Relaxed structures from a DFT study of the In vacancy at the perfect screw dislocation in InP (F-43m)

They can include metastable forms and reference structures, such as a clean host or a free molecule. Learned potentials proposed many of the starting structures, and made any amorphous part.

The defect in the perfect supercell (In287P288, charge -3), relaxed in r2SCAN:
575
Lattice="21.7031 -20.4618 0 21.7031 20.4618 0 0 0 16.707" pbc="T T T"
P 21.702 -17.909 0
In 24.112 -17.053 -0.001
P 16.881 -14.498 0
P 24.118 -14.495 0
In 19.292 -13.645 0
P 12.057 -11.085 0
P 19.294 -11.085 0
P 26.533 -11.081 0
In 14.469 -10.233 0
In 21.708 -10.232 0
P 14.47 -7.673 0
P 21.707 -7.673 0
P 28.965 -7.665 -0.001
In 9.643 -6.819 0
In 16.883 -6.82 0
In 24.127 -6.824 -0.001
P 9.646 -4.261 0
P 16.882 -4.262 0
P 24.122 -4.264 0
In 4.813 -3.41 -0.001
In 12.057 -3.405 0
In 19.297 -3.409 0
P 4.822 -0.852 0
P 19.293 -0.852 0
P 26.533 -0.857 -0.001
P 33.761 -0.882 -0.002
P 12.058 -0.849 0
In 7.232 0.006 0
In 14.469 0.011 0
In 21.708 0.001 -0.001
In 43.391 -0.011 -0.001
P 7.238 2.562 -0.001
P 14.468 2.563 -0.001
P 21.703 2.558 -0.001
P 28.939 2.551 0
P 36.171 2.55 0
In 9.65 3.429 -0.001
In 24.116 3.41 -0.001
In 31.354 3.4 0
P 24.112 5.969 -0.001
P 31.348 5.965 0
In 19.279 6.839 -0.001
In 26.523 6.819 0
In 33.76 6.815 0
P 26.523 9.379 -0.001
In 21.681 10.237 -0.001
In 28.933 10.23 0
P 28.936 12.789 0
P 24.11 16.199 -0.001
In 35.04 -6.874 1.957
In 20.492 -17.059 2.087
P 20.499 -14.497 2.088
P 27.738 -14.489 2.087
In 15.674 -13.648 2.088
In 22.911 -13.642 2.087
P 15.675 -11.086 2.089
P 22.913 -11.083 2.089
P 30.155 -11.072 2.082
In 10.85 -10.233 2.088
In 18.088 -10.233 2.088
In 25.33 -10.228 2.086
In 32.579 -10.199 2.059
P 10.851 -7.673 2.088
P 18.088 -7.674 2.089
P 25.329 -7.671 2.089
P 32.573 -7.654 2.06
In 13.263 -6.82 2.088
In 20.503 -6.822 2.088
In 27.758 -6.826 2.075
P 6.027 -4.262 2.088
P 13.264 -4.262 2.088
P 20.501 -4.263 2.088
P 27.746 -4.264 2.087
P 34.954 -4.288 2.058
In 8.436 -3.407 2.088
In 15.676 -3.406 2.088
In 22.919 -3.413 2.087
In 30.181 -3.437 2.057
In 37.355 -3.444 2.059
P 1.203 -0.855 2.087
P 8.441 -0.85 2.088
P 15.675 -0.85 2.088
P 22.912 -0.854 2.088
P 30.149 -0.865 2.087
P 37.37 -0.868 2.082
In 3.61 0 2.088
In 10.851 0.01 2.088
In 18.088 0.006 2.087
In 25.33 -0.006 2.086
In 32.568 -0.023 2.074
In 39.774 -0.017 2.082
P 32.554 2.549 2.089
P 39.787 2.55 2.087
P 3.619 2.558 2.088
P 10.853 2.563 2.087
P 18.084 2.561 2.086
P 25.321 2.555 2.088
In 6.031 3.418 2.087
In 13.264 3.431 2.086
In 20.496 3.417 2.087
In 27.736 3.404 2.087
In 34.965 3.398 2.086
P 13.261 5.979 2.081
P 20.493 5.971 2.086
P 27.731 5.966 2.088
P 34.965 5.964 2.089
In 8.45 6.841 2.082
In 22.902 6.825 2.087
In 30.142 6.817 2.088
In 15.67 6.851 2.083
P 15.66 9.392 2.068
P 22.903 9.381 2.086
P 30.142 9.378 2.088
In 18.063 10.247 2.088
In 25.311 10.232 2.087
P 18.068 12.798 2.067
P 25.316 12.79 2.086
In 20.467 13.636 2.083
In 27.724 13.642 2.087
P 20.486 16.197 2.081
In 22.89 17.045 2.086
In 31.384 -6.831 4.146
In 33.781 -3.441 4.145
P 21.703 -17.908 4.176
In 24.113 -17.052 4.176
P 16.88 -14.499 4.177
P 24.118 -14.493 4.177
In 19.291 -13.646 4.176
In 26.533 -13.635 4.175
P 12.056 -11.085 4.177
P 19.293 -11.086 4.177
P 26.534 -11.079 4.176
In 14.468 -10.233 4.177
In 21.708 -10.232 4.177
In 28.955 -10.223 4.169
P 14.469 -7.674 4.177
P 21.707 -7.673 4.177
P 28.951 -7.668 4.174
In 9.643 -6.819 4.176
In 16.882 -6.82 4.177
In 24.126 -6.823 4.176
P 9.646 -4.261 4.177
P 16.882 -4.262 4.177
P 24.122 -4.263 4.177
P 31.355 -4.267 4.172
P 38.572 -4.27 4.168
In 4.815 -3.41 4.176
In 12.057 -3.405 4.176
In 19.296 -3.409 4.176
In 26.544 -3.418 4.172
P 4.822 -0.851 4.176
P 19.293 -0.852 4.176
P 26.53 -0.856 4.177
P 33.759 -0.868 4.174
P 40.989 -0.859 4.175
P 12.058 -0.85 4.176
In 7.232 0.006 4.176
In 14.47 0.01 4.176
In 21.708 0.001 4.176
In 28.951 -0.014 4.172
In 36.17 -0.021 4.169
P 36.17 2.548 4.176
P 7.237 2.562 4.176
P 14.468 2.563 4.175
P 21.703 2.558 4.176
P 28.938 2.552 4.177
In 9.649 3.425 4.176
In 16.88 3.422 4.176
In 24.116 3.41 4.176
In 31.353 3.4 4.176
In 38.579 3.399 4.175
P 9.65 5.977 4.175
P 16.876 5.972 4.173
P 24.112 5.968 4.176
P 31.347 5.965 4.177
In 12.065 6.845 4.172
In 19.285 6.829 4.176
In 26.523 6.819 4.176
In 33.759 6.815 4.177
P 12.06 9.392 4.169
P 19.287 9.382 4.173
P 26.524 9.379 4.176
In 21.692 10.235 4.176
In 28.933 10.231 4.176
In 14.479 10.251 4.165
P 14.453 12.8 4.158
P 21.698 12.792 4.173
P 28.936 12.79 4.176
In 16.865 13.626 4.164
In 24.103 13.64 4.176
P 24.11 16.199 4.175
In 19.272 17.037 4.172
In 21.692 20.454 4.175
In 20.493 -17.058 6.265
P 20.499 -14.497 6.265
P 27.737 -14.489 6.265
In 15.673 -13.648 6.265
In 22.912 -13.642 6.265
P 15.674 -11.086 6.265
P 22.914 -11.083 6.265
P 30.151 -11.075 6.265
In 10.849 -10.232 6.265
In 18.087 -10.234 6.265
In 25.331 -10.228 6.265
P 10.851 -7.673 6.265
P 18.087 -7.674 6.265
P 25.329 -7.671 6.265
P 32.555 -7.665 6.266
In 13.262 -6.82 6.265
In 20.502 -6.821 6.265
In 27.755 -6.824 6.266
In 34.98 -6.83 6.266
P 6.027 -4.261 6.265
P 13.263 -4.262 6.265
P 20.501 -4.263 6.265
P 27.74 -4.264 6.265
P 34.958 -4.266 6.265
In 8.437 -3.406 6.265
In 15.676 -3.406 6.265
In 22.919 -3.412 6.265
In 30.165 -3.426 6.265
In 37.372 -3.432 6.265
P 1.203 -0.854 6.265
P 15.675 -0.85 6.265
P 22.911 -0.853 6.265
P 30.146 -0.86 6.265
P 37.372 -0.863 6.265
P 8.441 -0.85 6.265
In 3.611 0 6.265
In 10.852 0.009 6.265
In 18.088 0.004 6.265
In 25.329 -0.005 6.265
In 32.565 -0.021 6.265
In 39.779 -0.015 6.265
P 32.554 2.548 6.265
P 3.619 2.559 6.265
P 10.853 2.563 6.265
P 18.085 2.558 6.265
P 25.32 2.556 6.265
P 39.787 2.551 6.265
In 6.03 3.418 6.265
In 13.265 3.426 6.265
In 20.497 3.415 6.265
In 27.735 3.404 6.265
In 34.966 3.397 6.265
P 13.263 5.977 6.265
P 20.495 5.969 6.265
P 27.73 5.966 6.265
P 34.965 5.962 6.265
In 8.45 6.835 6.265
In 15.676 6.836 6.265
In 22.904 6.823 6.265
In 30.142 6.818 6.265
P 15.67 9.384 6.265
P 22.906 9.38 6.265
P 30.141 9.379 6.265
In 10.87 10.244 6.265
In 18.079 10.236 6.265
In 25.314 10.232 6.265
P 18.079 12.791 6.265
P 25.319 12.79 6.265
In 20.484 13.636 6.265
In 27.726 13.642 6.265
P 20.49 16.197 6.265
In 22.896 17.046 6.265
P 21.703 -17.907 8.354
In 24.113 -17.052 8.354
P 16.88 -14.499 8.354
P 24.118 -14.493 8.354
In 19.291 -13.646 8.354
In 26.533 -13.635 8.355
P 12.056 -11.085 8.353
P 19.293 -11.086 8.353
P 26.534 -11.079 8.354
In 14.468 -10.233 8.353
In 21.708 -10.232 8.354
In 28.956 -10.223 8.362
P 14.469 -7.674 8.353
P 21.707 -7.673 8.353
P 28.951 -7.668 8.357
In 9.643 -6.819 8.354
In 16.882 -6.821 8.354
In 24.127 -6.823 8.355
In 31.385 -6.831 8.386
P 9.646 -4.261 8.353
P 16.882 -4.262 8.354
P 24.122 -4.263 8.354
P 31.355 -4.267 8.358
P 38.572 -4.27 8.362
In 4.815 -3.41 8.354
In 12.057 -3.405 8.353
In 19.296 -3.409 8.354
In 26.544 -3.418 8.359
In 33.781 -3.441 8.384
P 4.822 -0.851 8.354
P 19.293 -0.852 8.354
P 26.53 -0.856 8.354
P 33.759 -0.867 8.356
P 40.989 -0.859 8.356
P 12.058 -0.85 8.354
In 7.232 0.006 8.354
In 14.47 0.01 8.354
In 21.708 0.001 8.354
In 28.951 -0.013 8.358
In 36.17 -0.021 8.362
P 36.169 2.548 8.354
P 7.237 2.562 8.354
P 14.468 2.563 8.355
P 21.703 2.558 8.354
P 28.938 2.552 8.354
In 9.649 3.425 8.355
In 16.88 3.421 8.354
In 24.116 3.41 8.354
In 31.352 3.401 8.354
In 38.579 3.399 8.355
P 9.65 5.977 8.356
P 16.876 5.972 8.357
P 24.112 5.968 8.354
P 31.347 5.965 8.353
In 12.065 6.845 8.358
In 19.285 6.829 8.354
In 26.523 6.819 8.354
In 33.759 6.815 8.354
P 12.06 9.392 8.362
P 19.287 9.381 8.356
P 26.524 9.379 8.354
In 21.692 10.235 8.354
In 28.933 10.231 8.354
In 14.479 10.25 8.365
P 14.453 12.8 8.373
P 21.698 12.792 8.357
P 28.936 12.79 8.354
In 16.865 13.626 8.365
In 24.103 13.64 8.354
P 24.11 16.199 8.355
In 19.273 17.037 8.358
In 21.692 20.454 8.355
In 20.492 -17.059 10.443
P 20.499 -14.497 10.442
P 27.738 -14.489 10.443
In 15.674 -13.648 10.442
In 22.911 -13.642 10.443
P 15.675 -11.086 10.441
P 22.913 -11.084 10.441
P 30.155 -11.072 10.449
In 10.85 -10.233 10.442
In 18.088 -10.233 10.442
In 25.33 -10.228 10.445
P 10.851 -7.673 10.442
P 18.088 -7.674 10.442
P 25.33 -7.671 10.441
In 13.263 -6.819 10.442
In 20.503 -6.822 10.442
P 6.027 -4.262 10.442
P 13.264 -4.262 10.442
P 20.501 -4.263 10.442
P 27.746 -4.264 10.444
In 8.436 -3.407 10.442
In 15.676 -3.406 10.442
In 22.919 -3.413 10.443
P 1.203 -0.855 10.443
P 15.675 -0.85 10.442
P 22.912 -0.854 10.442
P 30.149 -0.865 10.444
P 37.37 -0.868 10.449
P 8.441 -0.85 10.442
In 3.611 0 10.442
In 10.851 0.01 10.442
In 18.088 0.006 10.443
In 25.33 -0.005 10.444
In 39.774 -0.017 10.448
P 32.553 2.549 10.441
P 39.787 2.55 10.443
P 3.619 2.558 10.442
P 10.853 2.563 10.443
P 18.084 2.561 10.444
P 25.321 2.556 10.442
In 6.031 3.418 10.443
In 13.264 3.431 10.444
In 20.496 3.417 10.443
In 27.736 3.404 10.443
In 34.965 3.398 10.444
P 13.261 5.979 10.449
P 20.493 5.971 10.444
P 27.731 5.966 10.442
P 34.965 5.964 10.441
In 8.45 6.841 10.448
In 22.902 6.825 10.443
In 30.142 6.817 10.442
In 15.671 6.851 10.447
P 22.904 9.381 10.444
P 30.142 9.378 10.442
In 18.063 10.247 10.442
In 25.311 10.232 10.443
P 25.316 12.79 10.444
In 20.467 13.636 10.447
In 27.724 13.642 10.442
P 20.487 16.197 10.449
In 22.89 17.045 10.444
In 32.579 -10.199 10.471
P 32.573 -7.654 10.472
In 27.758 -6.826 10.456
P 34.954 -4.287 10.471
In 30.181 -3.436 10.473
In 37.356 -3.444 10.471
In 32.568 -0.022 10.456
P 15.66 9.392 10.462
P 18.068 12.797 10.462
In 35.041 -6.874 10.575
P 21.702 -17.909 12.531
In 24.112 -17.053 12.531
P 16.881 -14.498 12.53
P 24.118 -14.495 12.53
In 19.292 -13.645 12.531
In 26.532 -13.634 12.533
P 12.057 -11.085 12.53
P 19.294 -11.085 12.53
P 26.533 -11.081 12.53
In 14.469 -10.233 12.53
In 21.708 -10.232 12.53
In 28.954 -10.215 12.545
P 14.47 -7.673 12.53
P 21.707 -7.673 12.53
P 28.966 -7.664 12.532
In 9.643 -6.819 12.53
In 16.883 -6.82 12.53
In 24.127 -6.824 12.531
P 9.646 -4.261 12.53
P 16.882 -4.262 12.53
P 24.122 -4.264 12.53
P 31.382 -4.287 12.538
In 4.813 -3.41 12.53
In 12.057 -3.405 12.53
In 19.297 -3.409 12.53
In 26.547 -3.421 12.535
P 4.822 -0.852 12.53
P 19.293 -0.852 12.531
P 26.533 -0.857 12.531
P 33.761 -0.881 12.531
P 40.988 -0.865 12.533
P 12.058 -0.849 12.53
In 7.232 0.006 12.53
In 14.469 0.011 12.53
In 21.708 0.001 12.531
In 28.955 -0.015 12.535
In 36.162 -0.021 12.545
In 43.391 -0.01 12.531
P 7.238 2.562 12.531
P 14.468 2.563 12.531
P 21.703 2.558 12.531
P 28.94 2.551 12.53
P 36.171 2.551 12.53
In 9.65 3.43 12.531
In 16.878 3.429 12.532
In 24.116 3.41 12.531
In 31.354 3.4 12.531
In 38.579 3.4 12.533
P 9.655 5.979 12.533
P 16.873 5.978 12.536
P 24.112 5.969 12.531
P 31.348 5.965 12.53
In 19.28 6.839 12.531
In 26.523 6.819 12.531
In 33.76 6.815 12.53
In 12.064 6.877 12.537
P 19.277 9.388 12.534
P 26.523 9.379 12.531
In 21.681 10.237 12.531
In 28.933 10.23 12.53
In 14.465 10.396 12.535
P 21.691 12.793 12.536
P 28.936 12.79 12.53
In 16.723 13.589 12.535
In 24.096 13.639 12.532
P 24.11 16.199 12.531
In 19.241 17.026 12.537
P 38.558 -4.287 12.553
P 12.071 9.411 12.554
In 31.436 -6.873 12.659
In 33.837 -3.475 12.657
P 14.322 12.892 12.783
In 20.492 -17.058 14.619
P 20.499 -14.496 14.619
P 27.739 -14.491 14.619
In 15.674 -13.647 14.619
In 22.912 -13.642 14.619
P 15.675 -11.085 14.619
P 22.912 -11.083 14.619
P 30.169 -11.071 14.619
In 10.85 -10.233 14.618
In 18.088 -10.233 14.619
In 25.33 -10.228 14.619
In 32.564 -10.067 14.619
P 10.851 -7.673 14.618
P 18.088 -7.673 14.619
P 25.328 -7.672 14.619
P 32.845 -7.571 14.62
In 13.263 -6.819 14.618
In 20.504 -6.822 14.619
In 27.759 -6.833 14.619
P 34.965 -4.569 14.617
P 6.027 -4.262 14.619
P 13.264 -4.262 14.618
P 20.501 -4.263 14.619
P 27.748 -4.268 14.619
In 37.226 -3.476 14.618
In 8.436 -3.407 14.618
In 15.676 -3.406 14.619
In 22.92 -3.413 14.619
In 30.187 -3.442 14.619
P 1.202 -0.857 14.619
P 8.441 -0.85 14.619
P 15.675 -0.85 14.619
P 22.913 -0.854 14.619
P 30.154 -0.866 14.619
P 37.374 -0.882 14.619
In 3.609 -0.001 14.619
In 10.851 0.011 14.618
In 18.088 0.007 14.619
In 25.331 -0.006 14.619
In 32.575 -0.02 14.619
In 39.766 -0.021 14.618
P 39.789 2.549 14.619
P 3.618 2.557 14.619
P 10.854 2.563 14.619
P 18.084 2.561 14.619
P 25.322 2.555 14.619
P 32.554 2.551 14.619
In 6.029 3.418 14.619
In 13.264 3.435 14.619
In 20.495 3.419 14.619
In 27.737 3.404 14.619
In 34.966 3.399 14.619
P 13.263 5.981 14.619
P 20.491 5.973 14.619
P 27.731 5.966 14.619
P 34.966 5.965 14.619
In 8.451 6.849 14.619
In 22.9 6.826 14.619
In 30.143 6.816 14.619
In 15.665 6.876 14.618
P 15.644 9.41 14.619
P 22.901 9.382 14.619
P 30.142 9.378 14.619
In 25.309 10.232 14.618
In 18.043 10.261 14.619
P 18.046 12.806 14.619
P 25.316 12.79 14.618
In 20.441 13.632 14.619
In 27.723 13.641 14.619
P 20.485 16.195 14.619
In 22.886 17.044 14.619
P 14.32 12.892 16.455
In 31.436 -6.874 16.58
In 33.838 -3.477 16.579
In 26.532 -13.635 16.705
In 28.954 -10.215 16.693
P 31.383 -4.288 16.7
P 38.557 -4.287 16.684
In 26.547 -3.421 16.702
P 40.988 -0.865 16.705
In 28.955 -0.015 16.702
In 36.162 -0.022 16.692
In 16.878 3.429 16.705
In 38.579 3.399 16.705
P 9.655 5.979 16.705
P 16.873 5.978 16.701
In 12.064 6.877 16.7
P 12.071 9.41 16.684
P 19.277 9.388 16.703
In 14.465 10.396 16.703
P 21.691 12.793 16.701
In 16.722 13.588 16.702
In 24.096 13.639 16.705
In 19.24 17.026 16.699
